Relaxed point defects in LiLa3SiS7 (P63)

Each is one defect in a periodic cell, named by the atoms that it adds and removes. Nearby atoms may have rearranged, and its site needn't be the most stable one. Unless it was free, the lattice is the bulk crystal's, which may come from another functional.

P in place of one S atom (La12Li4PS27Si4, charge +1), loosely relaxed in r2SCAN:
48
Lattice="10.3851 0 0 5.1925 8.9938 0 0 0 11.5754" pbc="T T T"
S 8.302 0.71 1.347
S 1.673 1.466 1.333
S 5.619 6.818 1.319
La 8.209 7.993 1.333
La 9.773 3.156 1.429
La 13.174 6.861 1.421
Si 5.237 2.987 1.912
S 4.861 1.036 2.704
S 7.083 3.67 2.736
S 3.724 4.246 2.72
Li 15.566 8.979 2.842
P 11.157 5.379 3.19
S 7.328 8.214 4.175
La 7.313 1.113 4.296
La 2.514 2.056 4.284
S 9.973 2.105 4.268
La 5.756 5.785 4.309
S 13.913 7.574 4.262
Si 10.112 6.205 4.877
S 11.855 4.841 5.248
S 5.172 2.987 5.602
Li 10.363 0.005 5.713
S 8.411 5.35 5.722
S 10.652 8.055 5.692
S 8.257 0.733 7.134
S 1.667 1.496 7.114
S 5.574 6.867 7.127
La 9.747 3.165 7.194
La 13.081 6.916 7.198
La 8.212 7.948 7.301
Si 5.165 3.003 7.696
S 7.027 3.675 8.498
S 3.645 4.299 8.467
S 10.402 5.983 8.528
Li 10.33 0.011 8.617
S 4.808 1.074 8.553
S 9.947 2.178 9.993
S 13.887 7.562 10.004
S 7.246 8.302 10.038
La 7.282 1.1 10.116
La 2.463 2.181 10.095
La 5.757 5.786 10.093
Si 10.405 5.975 10.642
S 5.204 3.004 11.392
Li 10.352 0.013 11.475
S 11.902 4.705 11.459
S 8.547 5.358 11.497
S 10.756 7.896 11.517

P in place of one S atom (La12Li4PS27Si4, charge +3), loosely relaxed in r2SCAN:
48
Lattice="10.3851 0 0 5.1925 8.9938 0 0 0 11.5754" pbc="T T T"
La 9.706 3.145 1.119
S 1.651 1.507 1.35
S 5.615 6.826 1.278
La 8.193 8.035 1.296
S 8.321 0.718 1.36
La 13.201 6.856 1.367
Si 5.242 3.043 1.879
S 4.886 1.069 2.658
S 7.103 3.709 2.678
S 3.728 4.278 2.717
Li 5.239 8.92 2.666
P 10.983 4.5 3.703
La 7.286 1.157 4.225
S 10 2.68 4.159
S 13.869 7.618 4.196
S 7.256 8.259 4.161
La 2.661 2.019 4.275
La 5.735 5.799 4.273
Si 10.141 5.989 5.134
S 10.639 7.951 5.498
S 5.215 2.991 5.578
S 11.917 4.711 5.67
Li 5.24 8.923 5.799
S 8.342 5.329 5.879
S 8.301 0.792 7.015
S 1.606 1.487 7.053
S 5.564 6.861 7.104
La 13.11 7.001 7.244
La 8.207 7.98 7.294
La 9.724 3.215 7.398
Si 5.158 3.011 7.678
S 3.634 4.303 8.438
S 4.799 1.066 8.496
S 7.008 3.649 8.53
S 10.447 6.093 8.535
Li 10.373 0.009 8.608
S 9.931 2.129 10.002
La 5.769 5.799 10.05
S 13.881 7.6 10.007
S 7.243 8.334 10.019
La 7.21 1.087 10.111
La 2.505 2.18 10.097
Si 10.423 6.052 10.64
S 5.194 3.036 11.365
S 8.539 5.43 11.432
Li 15.559 8.988 11.423
S 11.885 4.734 11.458
S 10.776 7.941 11.566

P in place of one S atom (La12Li4PS27Si4, atomic moments summing to 0.5 μB), loosely relaxed in r2SCAN:
48
Lattice="10.3851 0 0 5.1925 8.9938 0 0 0 11.5754" pbc="T T T"
S 8.298 0.717 1.335
S 1.686 1.465 1.344
S 5.594 6.837 1.323
La 9.796 3.174 1.39
La 13.118 6.879 1.399
La 8.255 7.937 1.396
Si 5.192 2.997 1.938
S 7.055 3.67 2.734
S 3.681 4.276 2.742
P 10.218 5.933 2.731
S 4.847 1.054 2.756
Li 15.566 8.987 2.824
S 9.983 2.154 4.231
S 13.861 7.536 4.224
S 7.262 8.261 4.225
La 7.316 1.099 4.328
La 2.496 2.114 4.333
La 5.768 5.791 4.317
Si 10.4 6.003 4.885
S 5.192 2.992 5.631
S 8.511 5.322 5.644
Li 10.381 0.004 5.718
S 11.917 4.716 5.681
S 10.751 7.956 5.701
S 8.312 0.729 7.131
S 1.689 1.451 7.137
S 5.586 6.832 7.113
La 9.809 3.199 7.21
La 8.254 7.901 7.215
La 13.085 6.881 7.251
Si 5.195 2.995 7.726
S 4.846 1.05 8.542
S 7.059 3.671 8.514
S 3.686 4.27 8.537
S 10.381 5.999 8.526
Li 0.001 0.001 8.602
S 9.986 2.165 10.005
S 13.898 7.554 10.028
S 7.269 8.265 10.007
La 7.317 1.106 10.11
La 2.504 2.112 10.122
La 5.783 5.789 10.101
Si 10.385 5.995 10.619
S 5.198 2.994 11.417
S 11.899 4.72 11.422
S 8.519 5.326 11.403
S 10.746 7.934 11.442
Li 0.003 0.004 11.503

P in place of one S atom (La12Li4PS27Si4, charge +2, atomic moments summing to 0.5 μB), loosely relaxed in r2SCAN:
48
Lattice="10.3851 0 0 5.1925 8.9938 0 0 0 11.5754" pbc="T T T"
S 8.298 0.715 1.315
S 1.673 1.484 1.325
La 9.745 3.121 1.343
S 5.612 6.82 1.299
La 8.194 8.012 1.316
La 13.204 6.868 1.357
Si 5.238 2.986 1.897
S 4.878 1.029 2.691
S 7.083 3.685 2.714
S 3.718 4.24 2.713
Li 15.565 8.989 2.8
P 11.253 5.255 3.396
S 9.998 2.193 4.205
S 13.835 7.558 4.206
S 7.297 8.204 4.165
La 7.321 1.148 4.277
La 2.557 2.009 4.278
La 5.729 5.786 4.286
Si 10.127 6.192 5.005
S 11.899 4.801 5.402
S 5.179 2.988 5.589
Li 10.369 0.013 5.713
S 8.402 5.333 5.738
S 10.651 8.067 5.704
S 8.272 0.744 7.104
S 1.653 1.498 7.096
S 5.56 6.871 7.1
La 9.738 3.161 7.252
La 13.094 6.947 7.251
La 8.19 7.959 7.318
Si 5.16 3.008 7.686
S 4.804 1.075 8.533
S 7.022 3.676 8.492
S 3.638 4.302 8.456
S 10.401 5.991 8.541
Li 10.343 0.017 8.611
S 9.943 2.174 10.003
S 13.888 7.564 10.003
S 7.237 8.301 10.032
La 7.262 1.108 10.105
La 2.475 2.176 10.087
La 5.764 5.778 10.08
Si 10.397 5.983 10.653
S 5.194 3.007 11.38
Li 10.359 0.013 11.454
S 11.888 4.705 11.482
S 8.537 5.367 11.502
S 10.76 7.898 11.528
